Relaxed point defects in Al2Si2O7 (C2/c)

Each is one defect in a periodic cell, named by the atoms that it adds and removes. Nearby atoms may have rearranged, and its site needn't be the most stable one. Unless it was free, the lattice is the bulk crystal's, which may come from another functional.

One interstitial O atom (Al16O57Si16), relaxed in r2SCAN with the lattice free:
89
Lattice="-3.4681 -0.0227 -8.7852 -6.9162 -7.672 -0.0193 -6.9094 7.6658 0.0178" pbc="T T T"
Al -11.65 0.526 -8.66
Al -8.215 -3.293 -8.603
Al -4.809 0.549 -8.635
Al -8.233 4.384 -8.597
O -10.072 -7.001 -7.922
O -13.469 -3.145 -7.901
O -6.533 -3.149 -7.917
O -5.873 -0.603 -7.891
O -10.001 0.672 -7.885
O -9.281 3.207 -7.854
O -9.225 -4.48 -7.829
O -12.692 -0.608 -7.823
O -12.37 1.987 -7.686
O -8.921 -1.808 -7.616
O -5.469 2.053 -7.629
O -8.916 5.878 -7.616
Si -9.316 -5.849 -7.036
Si -12.739 -1.976 -6.998
Si -5.859 -1.937 -7.027
Si -9.294 1.867 -6.995
O -14.761 1.134 -6.758
O -11.251 -2.486 -6.598
O -7.799 1.37 -6.603
O -11.265 5.253 -6.631
Si -13.281 1.619 -6.39
Si -9.76 -1.967 -6.195
Si -6.308 1.881 -6.213
Si -9.773 5.721 -6.209
O -6.72 -4.616 -5.68
O -10.083 -5.644 -5.589
O -13.601 -1.801 -5.593
O -6.699 -1.779 -5.609
O -10.145 2.026 -5.584
O -9.805 -0.618 -5.355
O -6.34 3.221 -5.356
O -9.034 -3.133 -5.297
O -2.871 -0.62 -5.348
O -12.514 0.652 -5.345
O -5.572 0.689 -5.344
O -9.076 4.507 -5.346
O -5.716 -4.143 -4.645
Al -7.331 -3.262 -4.553
Al -10.837 0.557 -4.594
Al -3.908 0.562 -4.595
Al -7.409 4.382 -4.607
Al -9.919 -4.409 -4.225
Al -13.416 -0.61 -4.206
Al -6.487 -0.577 -4.233
Al -9.998 3.252 -4.222
O -8.253 -4.533 -3.478
O -10.978 -3.243 -3.466
O -11.744 -0.714 -3.486
O -4.818 -0.7 -3.489
O -14.428 0.607 -3.479
O -7.527 0.606 -3.493
O -8.297 3.121 -3.514
O -10.857 4.46 -3.329
O -7.2 -2.022 -3.228
O -10.667 1.759 -3.223
O -3.724 1.779 -3.236
O -7.221 5.602 -3.239
Si -7.555 -5.74 -2.606
Si -11.019 -1.907 -2.606
Si -4.073 -1.843 -2.566
Si -7.554 1.945 -2.64
O -9.535 -1.392 -2.188
O -2.602 -1.282 -2.17
O -6.066 2.46 -2.241
O -6.087 -5.279 -2.104
Si -8.035 -1.892 -1.817
Si -11.481 1.911 -1.787
Si -4.58 1.955 -1.827
Si -8.039 5.794 -1.812
O -8.454 -5.903 -1.223
O -11.882 -2.075 -1.204
O -4.933 -2.043 -1.169
O -8.39 1.771 -1.223
O -8.046 -3.234 -0.963
O -4.613 0.614 -0.973
O -8.061 4.439 -0.985
O -7.302 -0.706 -0.938
O -11.468 0.565 -0.938
O -10.77 3.109 -0.91
O -3.868 3.144 -0.932
O -7.306 6.974 -0.934
Al -9.112 -4.403 -0.232
Al -12.564 -0.578 -0.215
Al -5.626 -0.571 -0.194
Al -9.093 3.262 -0.238

One interstitial H atom (Al16HO56Si16, charge +1), loosely relaxed in r2SCAN:
89
Lattice="-0.0106 -3.828 -8.7464 -6.9103 -7.656 0.0002 -10.3654 3.828 0.0003" pbc="T T T"
Al -11.661 -7.096 -8.556
Al -4.699 -7.048 -8.576
Al -8.183 -3.276 -8.556
Al -1.311 -3.282 -8.579
O -16.895 -6.964 -7.854
O -12.717 -8.255 -7.807
O -5.948 -8.214 -7.783
O -9.982 -6.995 -7.838
O -9.176 -4.473 -7.785
O -2.353 -4.447 -7.819
O -13.447 -3.157 -7.795
O -6.515 -3.143 -7.83
O -8.872 -9.437 -7.583
O -12.296 -5.594 -7.561
O -5.428 -5.621 -7.578
O -8.89 -1.789 -7.585
H -6.779 -7.693 -7.522
Si -9.229 -5.827 -6.963
Si -5.81 -1.94 -6.953
Si -16.199 -5.852 -6.908
Si -12.722 -1.943 -6.937
O -7.704 -6.406 -6.64
O -14.66 -6.147 -6.642
O -11.229 -2.437 -6.553
O -4.316 -2.445 -6.566
Si -13.148 -5.744 -6.158
Si -2.822 -1.956 -6.169
Si -9.736 -1.936 -6.17
Si -6.26 -5.768 -6.148
O -6.673 -9.424 -5.541
O -10.039 -5.641 -5.539
O -3.209 -5.606 -5.529
O -6.66 -1.784 -5.539
O -9.743 -0.565 -5.352
O -9.74 -8.276 -5.308
O -12.47 -6.968 -5.3
O -5.54 -6.98 -5.303
O -13.175 -4.428 -5.274
O -6.357 -4.445 -5.305
O -2.103 -3.152 -5.292
O -9.033 -3.121 -5.277
Al -10.791 -7.104 -4.568
Al -7.373 -3.248 -4.551
Al -14.239 -3.268 -4.538
Al -10.814 0.547 -4.542
Al -6.462 -8.229 -4.162
Al -9.927 -4.404 -4.188
Al -3.003 -4.405 -4.172
Al -6.464 -0.579 -4.181
O -7.521 -7.042 -3.475
O -10.997 -3.244 -3.45
O -4.796 -0.698 -3.462
O -7.547 0.589 -3.482
O -15.163 -4.527 -3.45
O -8.265 -4.506 -3.432
O -4.057 -3.245 -3.422
O -11.693 -0.707 -3.448
O -10.617 -5.889 -3.218
O -14.065 -2.055 -3.181
O -7.147 -2.068 -3.186
O -10.606 1.765 -3.201
Si -14.456 -5.747 -2.593
Si -7.548 -5.722 -2.588
Si -10.996 -1.92 -2.573
Si -4.072 -1.889 -2.593
O -12.966 -5.262 -2.192
O -6.055 -5.242 -2.161
O -2.581 -1.387 -2.202
O -9.497 -1.459 -2.15
Si -11.465 -5.732 -1.808
Si -4.561 -5.745 -1.78
Si -7.989 -1.921 -1.769
Si -1.1 -1.902 -1.795
O -8.409 -5.904 -1.186
O -11.868 -2.065 -1.171
O -4.912 -2.049 -1.173
O -8.397 1.738 -1.183
O -10.763 -4.518 -0.941
O -14.93 -3.258 -0.929
O -7.977 -3.253 -0.876
O -7.268 -0.705 -0.923
O -0.38 -0.7 -0.928
O -11.502 0.595 -0.927
O -4.537 0.596 -0.933
O -3.886 -4.559 -0.838
Al -9.109 -4.427 -0.225
Al -12.528 -0.589 -0.179
Al -5.604 -0.557 -0.194
Al -9.073 3.218 -0.216

One interstitial H atom (Al16HO56Si16, charge -1), loosely relaxed in r2SCAN:
89
Lattice="-0.0106 -3.828 -8.7464 -6.9103 -7.656 0.0002 -10.3654 3.828 0.0003" pbc="T T T"
Al -8.237 -10.902 -8.556
Al -4.793 -7.164 -8.577
Al -8.224 -3.263 -8.553
Al -11.693 -7.084 -8.501
O -5.791 -8.395 -7.899
O -2.469 -4.4 -7.892
O -13.476 -3.137 -7.866
O -12.745 -8.25 -7.77
O -16.995 -6.986 -7.811
O -10.019 -6.972 -7.815
O -9.255 -4.449 -7.796
O -6.547 -3.14 -7.843
O -8.964 -9.431 -7.587
O -5.478 -5.655 -7.587
O -8.892 -1.78 -7.568
O -12.357 -5.553 -7.502
H -14.953 -6.931 -7.003
Si -2.417 -5.729 -7.027
Si -15.97 -5.844 -6.904
Si -9.281 -5.792 -6.943
Si -5.86 -1.95 -6.942
O -11.264 -2.331 -6.663
O -7.797 -6.313 -6.565
O -4.374 -2.458 -6.537
Si -6.314 -5.782 -6.157
Si -2.867 -1.975 -6.169
Si -9.774 -1.928 -6.182
Si -12.968 -5.468 -5.955
O -14.541 -5.052 -5.989
O -3.254 -5.649 -5.609
O -6.605 -9.502 -5.536
O -10.134 -5.658 -5.533
O -6.732 -1.773 -5.547
O -6.383 -4.399 -5.373
O -9.8 -8.306 -5.286
O -12.527 -6.908 -5.257
O -9.12 -3.171 -5.323
O -2.133 -3.188 -5.326
O -5.611 -6.919 -5.231
O -9.753 -0.648 -5.246
O -12.532 -4.252 -4.974
Al -14.204 -3.449 -4.698
Al -7.454 -3.282 -4.576
Al -10.823 0.56 -4.589
Al -10.84 -7.13 -4.538
Al -6.459 -8.25 -4.204
Al -3.043 -4.486 -4.204
Al -10.044 -4.407 -4.192
Al -6.529 -0.57 -4.194
O -15.156 -4.552 -3.458
O -8.307 -4.576 -3.504
O -4.09 -3.281 -3.482
O -11.742 -0.72 -3.454
O -4.858 -0.748 -3.474
O -7.564 -7.116 -3.438
O -7.55 0.581 -3.404
O -14.076 -2.137 -3.262
O -10.679 -5.904 -3.191
O -10.807 -3.2 -3.236
O -7.261 -2.061 -3.222
O -10.648 1.752 -3.215
Si -7.575 -5.752 -2.616
Si -4.126 -1.952 -2.608
Si -14.49 -5.735 -2.546
Si -10.982 -1.826 -2.502
O -6.068 -5.249 -2.259
O -2.64 -1.434 -2.221
O -13.001 -5.256 -2.117
O -9.529 -1.226 -2.091
Si -4.572 -5.764 -1.862
Si -11.502 -5.745 -1.762
Si -8.065 -1.858 -1.791
Si -1.137 -1.902 -1.812
O -8.418 -5.878 -1.189
O -4.972 -2.113 -1.191
O -8.45 1.759 -1.157
O -11.851 -2.043 -1.106
O -3.843 -4.562 -0.978
O -14.992 -3.256 -0.973
O -8.117 -3.212 -0.962
O -11.526 0.586 -0.95
O -10.806 -4.562 -0.862
O -7.293 -0.705 -0.91
O -0.439 -0.711 -0.927
O -4.583 0.547 -0.945
Al -9.121 -4.411 -0.201
Al -12.573 -0.576 -0.183
Al -5.634 -0.61 -0.189
Al -9.149 3.292 -0.15

One interstitial Co atom (Al16CoO56Si16, charge +3), loosely relaxed in r2SCAN:
89
Lattice="-0.0106 -3.828 -8.7464 -6.9103 -7.656 0.0002 -10.3654 3.828 0.0003" pbc="T T T"
Al -4.718 -7.018 -8.603
Al -8.229 -3.25 -8.583
Al -11.662 -7.076 -8.459
O -5.856 -8.12 -7.945
O -13.405 -3.006 -7.92
O -6.519 -3.037 -7.949
O -12.869 -8.115 -7.779
O -16.761 -6.881 -7.842
O -9.233 -4.447 -7.819
O -9.989 -7.019 -7.74
O -2.065 -4.339 -7.659
O -5.407 -5.537 -7.582
O -8.927 -1.774 -7.613
O -12.259 -5.516 -7.515
O -8.873 -9.411 -7.408
Si -16.082 -5.598 -7.076
Si -5.923 -1.829 -6.984
Si -9.265 -5.773 -6.927
Si -12.683 -1.963 -6.895
O -14.631 -6.008 -6.55
Co -0.864 -3.14 -6.583
O -11.229 -2.572 -6.565
O -4.415 -2.265 -6.6
O -7.766 -6.245 -6.529
Si -6.266 -5.736 -6.176
Si -9.77 -1.986 -6.228
Si -13.129 -5.622 -6.12
Si -2.967 -1.824 -6.071
O -6.716 -9.377 -5.746
O -6.757 -1.726 -5.561
O -10.138 -5.567 -5.526
O -3.184 -5.55 -5.537
O -10.001 -0.511 -5.507
O -5.549 -6.956 -5.316
O -6.267 -4.375 -5.348
O -13.095 -4.287 -5.264
O -2.226 -3.082 -5.325
O -12.563 -6.868 -5.184
O -9.056 -3.025 -5.193
O -9.811 -8.206 -5.145
Al -7.34 -3.266 -4.565
Al -10.871 -7.005 -4.527
Al -14.258 -3.208 -4.545
Al -6.489 -8.26 -4.288
Al -9.899 -4.413 -4.154
Al -2.905 -4.353 -4.172
Al -6.528 -0.547 -4.196
Al -9.893 0.042 -3.777
O -7.952 0.502 -3.572
O -15.128 -4.569 -3.524
O -8.22 -4.557 -3.498
O -11.611 -0.792 -3.464
O -7.481 -7.126 -3.398
O -3.873 -3.131 -3.38
O -4.868 -0.624 -3.391
O -11 -3.378 -3.302
O -10.514 1.675 -3.251
O -7.137 -2.054 -3.207
O -14.052 -2.002 -3.193
O -10.564 -5.909 -3.137
Si -14.552 -5.796 -2.612
Si -7.532 -5.75 -2.587
Si -4.078 -1.806 -2.568
Si -11.061 -2.014 -2.531
O -9.503 -1.303 -2.43
O -12.984 -5.736 -2.165
O -6.069 -5.203 -2.152
O -2.557 -1.248 -1.998
Si -11.371 1.861 -1.859
Si -4.562 -5.706 -1.787
Si -8.008 -1.886 -1.825
Si -11.408 -5.792 -1.739
O -8.515 -5.94 -1.22
O -4.933 -1.994 -1.183
O -8.51 1.738 -1.226
O -11.799 -2.083 -1.096
O -14.953 -3.273 -1.013
O -8.238 -3.204 -1.001
O -7.288 -0.674 -0.973
O -0.455 -0.732 -0.953
O -11.455 0.516 -1.045
O -3.819 -4.532 -0.887
O -10.831 -4.592 -0.795
O -4.168 0.506 -0.799
Al -2.177 0.095 -0.638
Al -16.076 -4.344 -0.216
Al -12.512 -0.568 -0.178
Al -5.61 -0.53 -0.179
Al -9.08 -4.463 -0.126

One interstitial Co atom (Al16CoO56Si16, charge +1, atomic moments summing to 1.9 μB), loosely relaxed in r2SCAN:
89
Lattice="-0.0106 -3.828 -8.7464 -6.9103 -7.656 0.0002 -10.3654 3.828 0.0003" pbc="T T T"
Al -11.72 -7.095 -8.557
Al -4.601 -7.06 -8.55
Al -1.307 -3.273 -8.555
Al -8.227 -3.252 -8.541
Co -7.096 -7.429 -8.384
O -12.752 -8.276 -7.814
O -10.039 -6.988 -7.814
O -16.901 -6.942 -7.833
O -2.33 -4.457 -7.807
O -9.281 -4.443 -7.825
O -13.362 -3.153 -7.806
O -6.56 -3.161 -7.809
O -5.57 -8.301 -7.679
O -8.987 -9.488 -7.593
O -12.368 -5.619 -7.569
O -8.906 -1.769 -7.57
O -5.366 -5.583 -7.547
Si -9.297 -5.781 -6.978
Si -16.126 -5.871 -6.871
Si -12.699 -1.943 -6.918
Si -5.852 -1.948 -6.946
O -7.722 -6.291 -6.72
O -14.659 -6.392 -6.48
O -4.372 -2.45 -6.518
O -11.222 -2.448 -6.507
Si -6.247 -5.746 -6.15
Si -2.871 -1.967 -6.151
Si -13.183 -5.794 -6.144
Si -9.737 -1.923 -6.146
O -6.683 -9.432 -5.541
O -10.041 -5.626 -5.525
O -3.222 -5.618 -5.531
O -6.694 -1.77 -5.535
O -9.734 -8.274 -5.307
O -12.434 -6.973 -5.283
O -5.583 -6.963 -5.285
O -13.237 -4.451 -5.301
O -6.355 -4.436 -5.287
O -2.142 -3.155 -5.287
O -9.028 -3.122 -5.274
O -9.772 -0.567 -5.314
Al -14.275 -3.275 -4.55
Al -10.774 -7.103 -4.549
Al -7.373 -3.241 -4.547
Al -10.849 0.563 -4.543
Al -6.491 -8.229 -4.173
Al -9.926 -4.39 -4.173
Al -3.059 -4.402 -4.179
Al -6.45 -0.562 -4.193
O -7.524 -7.029 -3.457
O -15.195 -4.531 -3.455
O -11.764 -0.687 -3.451
O -8.262 -4.502 -3.433
O -10.979 -3.218 -3.434
O -4.111 -3.23 -3.439
O -4.791 -0.691 -3.446
O -7.531 0.573 -3.435
O -10.628 -5.875 -3.208
O -14.123 -2.054 -3.199
O -7.158 -2.042 -3.193
O -10.625 1.775 -3.201
Si -14.482 -5.734 -2.592
Si -7.556 -5.711 -2.573
Si -11.022 -1.872 -2.594
Si -4.084 -1.893 -2.579
O -9.543 -1.278 -2.27
O -12.994 -5.219 -2.224
O -2.587 -1.414 -2.186
O -6.08 -5.208 -2.087
Si -8.078 -1.789 -1.864
Si -11.517 -5.727 -1.823
Si -4.557 -5.71 -1.766
Si -1.09 -1.891 -1.781
O -8.438 -5.891 -1.178
O -11.828 -2.046 -1.163
O -8.402 1.764 -1.169
O -4.908 -2.043 -1.147
O -8.253 -3.175 -1.036
O -10.847 -4.518 -0.939
O -3.798 -4.509 -0.925
O -14.918 -3.219 -0.904
O -7.311 -0.709 -0.903
O -0.377 -0.672 -0.93
O -11.441 0.607 -0.914
O -4.599 0.609 -0.94
Al -9.236 -4.475 -0.215
Al -12.482 -0.574 -0.182
Al -5.624 -0.563 -0.184
Al -9.075 3.257 -0.197

One interstitial Co atom (Al16CoO56Si16, charge -1, atomic moments summing to 1.9 μB), loosely relaxed in r2SCAN:
89
Lattice="-0.0106 -3.828 -8.7464 -6.9103 -7.656 0.0002 -10.3654 3.828 0.0003" pbc="T T T"
Al -8.247 -10.918 -8.577
Al -11.819 -7.132 -8.631
Al -8.298 -3.356 -8.558
Al -4.652 -7.05 -8.539
O -12.926 -8.296 -7.943
O -16.918 -6.943 -7.865
O -9.387 -4.547 -7.928
O -5.686 -8.26 -7.757
O -10.305 -7.027 -7.787
O -2.295 -4.501 -7.816
O -13.39 -3.17 -7.819
O -6.61 -3.19 -7.821
Co -7.319 -7.137 -7.661
O -9.044 -9.558 -7.602
O -12.498 -5.64 -7.642
O -8.941 -1.809 -7.598
O -5.316 -5.519 -7.492
Si -9.128 -5.944 -7.051
Si -5.927 -1.924 -7.015
Si -16.193 -5.82 -6.93
Si -12.691 -1.982 -6.927
O -4.427 -2.363 -6.6
O -14.732 -6.34 -6.507
O -11.223 -2.502 -6.507
Si -13.226 -5.811 -6.186
O -7.648 -5.283 -6.159
Si -9.736 -1.957 -6.155
Si -2.915 -1.974 -6.174
Si -6.072 -5.478 -5.977
O -6.709 -9.418 -5.56
O -10.065 -5.684 -5.591
O -6.743 -1.763 -5.595
O -3.198 -5.657 -5.531
O -9.805 -0.576 -5.362
O -12.484 -7.009 -5.338
O -5.581 -6.898 -5.252
O -13.258 -4.478 -5.317
O -2.194 -3.192 -5.325
O -8.996 -3.118 -5.28
O -9.758 -8.343 -5.247
O -5.769 -4.236 -4.998
Al -10.792 -7.085 -4.633
Al -7.283 -3.328 -4.603
Al -10.887 0.552 -4.587
Al -14.274 -3.296 -4.544
Al -9.882 -4.451 -4.263
Al -6.512 -8.207 -4.196
Al -3.084 -4.412 -4.184
Al -6.479 -0.599 -4.215
O -15.208 -4.559 -3.472
O -8.213 -4.549 -3.505
O -10.951 -3.272 -3.489
O -11.748 -0.738 -3.515
O -4.823 -0.696 -3.469
O -7.541 0.569 -3.473
O -7.511 -7.055 -3.391
O -3.935 -3.193 -3.305
O -10.621 -5.912 -3.237
O -14.118 -2.066 -3.198
O -7.153 -2.071 -3.247
O -10.693 1.777 -3.242
Si -14.476 -5.758 -2.601
Si -11.008 -1.924 -2.646
Si -7.564 -5.708 -2.541
Si -4.068 -1.821 -2.544
O -12.981 -5.236 -2.259
O -9.529 -1.349 -2.293
O -6.073 -5.213 -2.106
O -2.605 -1.253 -2.124
Si -8.052 -1.881 -1.878
Si -11.482 -5.73 -1.839
Si -4.573 -5.713 -1.772
Si -1.129 -1.851 -1.809
O -8.436 -5.879 -1.163
O -11.874 -2.066 -1.239
O -8.4 1.728 -1.182
O -8.159 -3.253 -1.091
O -4.918 -2.033 -1.129
O -10.811 -4.536 -0.956
O -7.315 -0.731 -0.951
O -11.534 0.616 -0.995
O -4.644 0.6 -0.957
O -3.84 -4.523 -0.903
O -14.932 -3.241 -0.937
O -0.366 -0.694 -0.928
Al -12.507 -0.593 -0.224
Al -5.664 -0.569 -0.179
Al -9.071 3.23 -0.205
Al -9.184 -4.318 -0.054

One interstitial Co atom (Al16CoO56Si16, atomic moments summing to 1 μB), loosely relaxed in r2SCAN:
89
Lattice="-0.0106 -3.828 -8.7464 -6.9103 -7.656 0.0002 -10.3654 3.828 0.0003" pbc="T T T"
Al -11.684 -7.096 -8.554
Al -4.709 -7.061 -8.594
Al -8.221 -3.254 -8.551
Al -1.314 -3.268 -8.556
Co -7.041 -7.461 -8.389
O -12.725 -8.284 -7.822
O -16.907 -6.957 -7.827
O -10.035 -6.986 -7.785
O -9.27 -4.45 -7.839
O -2.317 -4.479 -7.819
O -13.424 -3.153 -7.836
O -6.568 -3.153 -7.805
O -9.035 -9.538 -7.59
O -5.528 -8.3 -7.585
O -12.406 -5.627 -7.586
O -8.922 -1.779 -7.573
O -5.36 -5.542 -7.527
Si -9.279 -5.78 -6.969
Si -16.141 -5.875 -6.864
Si -12.723 -1.972 -6.945
Si -5.854 -1.948 -6.941
O -7.736 -6.255 -6.635
O -14.682 -6.452 -6.463
O -11.242 -2.489 -6.529
O -4.392 -2.465 -6.481
Si -13.216 -5.814 -6.159
Si -9.761 -1.949 -6.156
Si -6.251 -5.731 -6.145
Si -2.885 -1.978 -6.143
O -6.683 -9.46 -5.516
O -10.068 -5.609 -5.53
O -3.213 -5.626 -5.536
O -6.711 -1.755 -5.542
O -9.746 -8.279 -5.307
O -12.436 -6.973 -5.297
O -5.595 -6.944 -5.258
O -13.27 -4.467 -5.319
O -6.323 -4.412 -5.274
O -2.146 -3.161 -5.277
O -9.028 -3.134 -5.285
O -9.807 -0.604 -5.311
Al -10.779 -7.09 -4.563
Al -14.285 -3.274 -4.563
Al -7.371 -3.24 -4.545
Al -10.85 0.554 -4.536
Al -6.491 -8.234 -4.176
Al -9.924 -4.391 -4.173
Al -3.056 -4.408 -4.177
Al -6.449 -0.557 -4.196
O -7.563 -7.065 -3.468
O -4.786 -0.679 -3.461
O -15.192 -4.521 -3.447
O -8.26 -4.516 -3.446
O -10.959 -3.206 -3.429
O -4.09 -3.22 -3.432
O -11.764 -0.689 -3.441
O -7.504 0.603 -3.44
O -10.633 -5.868 -3.208
O -14.108 -2.063 -3.205
O -7.155 -2.03 -3.202
O -10.599 1.756 -3.187
Si -14.459 -5.713 -2.584
Si -7.577 -5.742 -2.586
Si -11 -1.861 -2.583
Si -4.055 -1.867 -2.594
O -9.524 -1.248 -2.281
O -6.084 -5.264 -2.151
O -12.973 -5.186 -2.21
O -2.554 -1.378 -2.233
Si -8.059 -1.786 -1.852
Si -11.489 -5.697 -1.801
Si -4.568 -5.724 -1.783
Si -1.084 -1.888 -1.785
O -8.458 -5.928 -1.202
O -11.813 -2.039 -1.157
O -4.84 -1.971 -1.158
O -8.387 1.777 -1.167
O -8.266 -3.141 -1.033
O -10.784 -4.506 -0.923
O -3.832 -4.514 -0.947
O -14.919 -3.222 -0.902
O -7.294 -0.668 -0.929
O -0.368 -0.679 -0.929
O -11.478 0.611 -0.916
O -4.604 0.642 -0.92
Al -9.134 -4.456 -0.175
Al -12.533 -0.572 -0.189
Al -5.616 -0.56 -0.183
Al -9.076 3.26 -0.188

One interstitial Co atom (Al16CoO56Si16, charge +2, atomic moments summing to 2.9 μB), relaxed in r2SCAN:
89
Lattice="-0.0106 -3.828 -8.7464 -6.9103 -7.656 0.0002 -10.3654 3.828 0.0003" pbc="T T T"
Al -11.671 -7.088 -8.569
Al -1.281 -3.313 -8.612
Al -8.199 -3.247 -8.584
Al -4.769 -7.092 -8.543
O -16.896 -6.978 -7.853
O -9.311 -4.37 -7.861
O -12.716 -8.254 -7.828
O -9.948 -6.956 -7.848
O -2.368 -4.393 -7.797
O -13.464 -3.131 -7.82
O -6.545 -3.145 -7.827
O -5.903 -8.254 -7.721
O -8.883 -9.408 -7.566
O -12.295 -5.593 -7.564
O -5.435 -5.592 -7.566
O -8.882 -1.77 -7.589
Si -16.103 -5.867 -6.966
Si -9.351 -5.674 -6.998
Si -12.742 -1.927 -6.955
Si -5.87 -1.923 -6.962
Co -7.75 -8.042 -6.598
O -14.625 -6.288 -6.58
O -7.777 -6.129 -6.565
O -11.242 -2.401 -6.566
O -4.374 -2.434 -6.537
Si -13.132 -5.773 -6.153
Si -2.891 -2.023 -6.159
Si -9.741 -1.92 -6.182
Si -6.21 -5.66 -6.125
O -6.67 -9.409 -5.57
O -10.116 -5.601 -5.554
O -6.708 -1.747 -5.556
O -3.236 -5.603 -5.543
O -9.62 -8.249 -5.398
O -9.742 -0.553 -5.353
O -12.42 -6.983 -5.303
O -5.608 -6.943 -5.28
O -13.206 -4.441 -5.298
O -6.271 -4.357 -5.257
O -2.122 -3.155 -5.28
O -9.043 -3.122 -5.291
Al -10.758 -7.111 -4.567
Al -14.249 -3.268 -4.559
Al -7.382 -3.217 -4.548
Al -10.825 0.514 -4.526
Al -9.942 -4.389 -4.185
Al -3.02 -4.437 -4.151
Al -6.44 -0.574 -4.191
Al -6.437 -8.237 -4.078
O -7.566 -7.065 -3.475
O -15.146 -4.522 -3.453
O -8.267 -4.51 -3.455
O -11.704 -0.717 -3.453
O -4.744 -0.733 -3.508
O -7.504 0.598 -3.479
O -11.011 -3.25 -3.439
O -4.047 -3.263 -3.403
O -10.594 -5.901 -3.214
O -14.066 -2.076 -3.187
O -7.133 -2.047 -3.189
O -10.611 1.754 -3.212
Si -14.429 -5.739 -2.597
Si -7.553 -5.724 -2.605
Si -11.003 -1.921 -2.57
Si -4.076 -1.913 -2.568
O -6.058 -5.27 -2.189
O -12.95 -5.227 -2.202
O -9.5 -1.451 -2.176
O -2.585 -1.392 -2.193
Si -11.466 -5.734 -1.818
Si -4.559 -5.744 -1.783
Si -7.991 -1.9 -1.787
Si -1.107 -1.918 -1.795
O -8.406 -5.902 -1.184
O -11.869 -2.061 -1.17
O -4.936 -2.06 -1.162
O -8.39 1.756 -1.203
O -3.89 -4.554 -0.855
O -10.77 -4.517 -0.943
O -14.926 -3.251 -0.922
O -7.978 -3.245 -0.913
O -7.293 -0.697 -0.912
O -0.373 -0.713 -0.943
O -11.498 0.581 -0.937
O -4.56 0.595 -0.944
Al -9.118 -4.409 -0.315
Al -12.55 -0.575 -0.181
Al -5.618 -0.563 -0.202
Al -9.063 3.221 -0.222

One interstitial Co atom (Al16CoO56Si16, charge +4, atomic moments summing to 1 μB), loosely relaxed in r2SCAN:
89
Lattice="-0.0106 -3.828 -8.7464 -6.9103 -7.656 0.0002 -10.3654 3.828 0.0003" pbc="T T T"
Al -4.715 -7.012 -8.619
Al -8.225 -3.261 -8.582
Al -11.662 -7.079 -8.462
O -5.866 -8.13 -7.986
O -3.036 -6.819 -7.934
O -6.514 -3.044 -7.947
O -12.863 -8.118 -7.773
O -16.797 -6.894 -7.801
O -9.235 -4.449 -7.813
O -9.988 -7.035 -7.726
O -5.41 -5.549 -7.59
O -2.033 -4.332 -7.646
O -8.928 -1.77 -7.607
O -12.264 -5.518 -7.522
O -8.853 -9.397 -7.385
Si -5.711 -9.401 -7.082
Si -5.924 -1.837 -6.984
Si -9.263 -5.776 -6.922
Si -12.68 -1.979 -6.887
O -14.643 -6.017 -6.558
Co -0.872 -3.135 -6.578
O -11.229 -2.587 -6.565
O -4.401 -2.257 -6.593
O -7.766 -6.255 -6.53
Si -6.269 -5.74 -6.181
Si -9.774 -2 -6.229
Si -13.13 -5.629 -6.13
Si -2.973 -1.783 -6.067
O -6.732 -9.369 -5.765
O -6.752 -1.732 -5.561
O -10.139 -5.568 -5.522
O -3.184 -5.54 -5.537
O -10.035 -0.507 -5.513
O -2.197 -3.083 -5.356
O -5.555 -6.976 -5.328
O -6.262 -4.382 -5.347
O -13.117 -4.283 -5.288
O -12.564 -6.865 -5.186
O -9.056 -3.014 -5.182
O -9.785 -8.202 -5.107
Al -7.333 -3.269 -4.561
Al -10.873 -6.994 -4.518
Al -14.27 -3.217 -4.541
Al -6.493 -8.251 -4.267
Al -6.526 -0.551 -4.198
Al -9.898 -4.412 -4.149
Al -2.91 -4.386 -4.147
Al -9.883 0.032 -3.755
O -7.958 0.5 -3.576
O -15.133 -4.569 -3.512
O -8.221 -4.551 -3.493
O -11.613 -0.791 -3.463
O -7.482 -7.122 -3.382
O -3.84 -3.106 -3.424
O -4.864 -0.618 -3.399
O -11.016 -3.382 -3.313
O -10.52 1.675 -3.262
O -7.13 -2.051 -3.207
O -14.066 -2.011 -3.187
O -10.556 -5.907 -3.127
Si -14.547 -5.803 -2.613
Si -7.532 -5.739 -2.583
Si -4.074 -1.8 -2.58
Si -11.062 -2.022 -2.535
O -9.502 -1.312 -2.438
O -12.982 -5.742 -2.164
O -6.072 -5.182 -2.152
O -2.555 -1.249 -2
Si -11.37 1.859 -1.862
Si -4.574 -5.695 -1.779
Si -8.002 -1.884 -1.827
Si -11.408 -5.793 -1.734
O -8.505 -5.934 -1.204
O -4.931 -1.996 -1.2
O -8.51 1.736 -1.225
O -11.797 -2.085 -1.099
O -14.992 -3.241 -0.965
O -8.233 -3.198 -1
O -7.287 -0.669 -0.976
O -11.443 0.515 -1.048
O -3.812 -4.52 -0.901
O -0.458 -0.732 -0.949
O -10.827 -4.592 -0.793
O -4.156 0.502 -0.795
Al -2.189 0.095 -0.662
Al -12.505 -0.569 -0.186
Al -5.608 -0.533 -0.186
Al -9.166 3.275 -0.228
Al -9.08 -4.451 -0.139
